Relaxed structures: R-3m CdCl2(0001) on Fm-3m CaTe(100)

5 cells of CdCl2(0001) on 3 of CaTe(100), with [10-10] along [001]; the film is strained by −0.6% and −4.4% in the plane and +2.8% along its normal. The learned potential PET-MAD placed the film on the substrate, for up to three pairs of terminations. DFT then relaxed up to 6 Å on each side of the interface, with the rest of the substrate held and the rest of the film rigid, and the same atoms of each slab alone.

The interface (18 Ca, 20 Cd, 40 Cl and 18 Te atoms), relaxed in r2SCAN+rVV10:
96
Lattice="4.497 4.497 0 -8.994 4.497 0 0 0 53.76" pbc="T T F"
Te -8.991 4.496 6.839
Te -4.494 4.496 6.839
Te 0.003 4.496 6.839
Ca -2.244 2.248 7.004
Ca -6.741 6.745 7.004
Ca -2.244 6.745 7.004
Ca -8.987 4.5 10.045
Ca -4.49 4.5 10.045
Ca 0.007 4.5 10.045
Te -2.246 2.25 10.096
Te -6.743 6.747 10.096
Te -2.246 6.747 10.096
Te 0 0 13.25
Ca -2.248 2.249 13.25
Ca 2.248 2.249 13.25
Te -4.497 4.497 13.25
Te 0 4.497 13.25
Ca -2.248 6.746 13.25
Ca 0 0 16.43
Te -2.248 2.249 16.43
Te 2.248 2.249 16.43
Ca -4.497 4.497 16.43
Ca 0 4.497 16.43
Te -2.248 6.746 16.43
Te 0.002 0.003 19.571
Ca -2.251 2.249 19.618
Ca 2.248 2.255 19.611
Te -4.496 4.501 19.573
Te -0.002 4.497 19.58
Ca -2.244 6.746 19.611
Ca -0.006 0.007 22.661
Ca -4.493 4.492 22.667
Ca -0.01 4.49 22.693
Te -2.256 2.244 22.806
Te 2.25 2.26 22.79
Te -2.24 6.747 22.791
Cl -0.279 4.282 25.943
Cl -4.025 3.451 26.08
Cl 3.374 5.035 26.101
Cl -6.625 5.922 26.327
Cl -3.15 6.952 26.316
Cd -1.852 2.717 27.317
Cd -0.967 6.332 27.53
Cd 1.76 3.604 27.559
Cd -8.154 4.511 27.879
Cd -4.557 5.412 27.863
Cl 1.163 5.744 28.927
Cl 0.136 2.212 29.048
Cl -2.359 4.713 29.032
Cl -6.028 3.808 29.244
Cl -5.254 7.527 29.255
Cl -1.824 2.75 32.117
Cl 1.774 3.649 32.117
Cl -8.12 4.548 32.117
Cl -4.522 5.448 32.117
Cl -0.924 6.347 32.117
Cd 0.261 2.138 33.608
Cd -6.035 3.936 33.608
Cd -2.437 4.836 33.608
Cd 1.16 5.735 33.608
Cd -5.136 7.534 33.608
Cl -1.25 0.627 35.097
Cl -3.949 3.325 35.097
Cl -0.351 4.224 35.097
Cl -6.647 6.023 35.097
Cl -3.049 6.923 35.097
Cl 0.275 2.15 38.069
Cl -6.021 3.949 38.069
Cl -2.423 4.848 38.069
Cl 1.174 5.748 38.069
Cl -5.122 7.546 38.069
Cd -1.238 0.639 39.559
Cd -3.936 3.337 39.559
Cd -0.339 4.236 39.559
Cd -6.635 6.035 39.559
Cd -3.037 6.934 39.559
Cl -1.85 2.725 41.048
Cl 1.748 3.625 41.048
Cl -8.146 4.524 41.048
Cl -4.548 5.424 41.048
Cl -0.951 6.323 41.048
Cl -1.205 0.67 44.028
Cl -3.903 3.369 44.028
Cl -0.305 4.268 44.028
Cl -6.601 6.067 44.028
Cl -3.004 6.966 44.028
Cd -1.818 2.756 45.514
Cd 1.779 3.655 45.514
Cd -8.114 4.555 45.514
Cd -4.517 5.454 45.514
Cd -0.919 6.354 45.514
Cl 0.268 2.145 47.006
Cl -6.028 3.944 47.006
Cl -2.43 4.843 47.006
Cl 1.167 5.742 47.006
Cl -5.129 7.541 47.006

The strained slab of R-3m CdCl2(0001) alone (20 Cd and 40 Cl atoms), relaxed in r2SCAN+rVV10:
60
Lattice="4.497 4.497 0 -8.994 4.497 0 0 0 34.56" pbc="T T F"
Cl -1.237 0.646 6.847
Cl -3.936 3.348 6.845
Cl -0.337 4.244 6.847
Cl -6.635 6.044 6.849
Cl -3.039 6.945 6.847
Cd -1.848 2.735 8.338
Cd 1.751 3.635 8.342
Cd -8.143 4.535 8.343
Cd -4.546 5.434 8.343
Cd -0.948 6.334 8.335
Cl 0.239 2.126 9.828
Cl -6.057 3.922 9.827
Cl -2.457 4.823 9.824
Cl 1.137 5.721 9.826
Cl -5.156 7.52 9.829
Cl -1.808 2.775 12.826
Cl 1.789 3.674 12.826
Cl -8.104 4.573 12.826
Cl -4.507 5.473 12.826
Cl -0.909 6.372 12.826
Cd 0.276 2.163 14.317
Cd -6.02 3.961 14.317
Cd -2.422 4.861 14.317
Cd 1.176 5.76 14.317
Cd -5.12 7.559 14.317
Cl -1.235 0.652 15.806
Cl -3.933 3.35 15.806
Cl -0.336 4.249 15.806
Cl -6.631 6.048 15.806
Cl -3.034 6.948 15.806
Cl 0.29 2.175 18.778
Cl -6.006 3.974 18.778
Cl -2.408 4.873 18.778
Cl 1.189 5.773 18.778
Cl -5.106 7.571 18.778
Cd -1.223 0.664 20.268
Cd -3.921 3.362 20.268
Cd -0.323 4.261 20.268
Cd -6.619 6.06 20.268
Cd -3.022 6.959 20.268
Cl -1.835 2.75 21.757
Cl 1.763 3.65 21.757
Cl -8.13 4.549 21.757
Cl -4.533 5.449 21.757
Cl -0.935 6.348 21.757
Cl -1.19 0.695 24.737
Cl -3.888 3.393 24.737
Cl -0.29 4.293 24.737
Cl -6.586 6.092 24.737
Cl -2.988 6.991 24.737
Cd -1.803 2.781 26.224
Cd 1.794 3.68 26.224
Cd -8.099 4.58 26.224
Cd -4.501 5.479 26.224
Cd -0.904 6.379 26.224
Cl 0.283 2.17 27.715
Cl -6.013 3.969 27.715
Cl -2.415 4.868 27.715
Cl 1.183 5.767 27.715
Cl -5.113 7.566 27.715
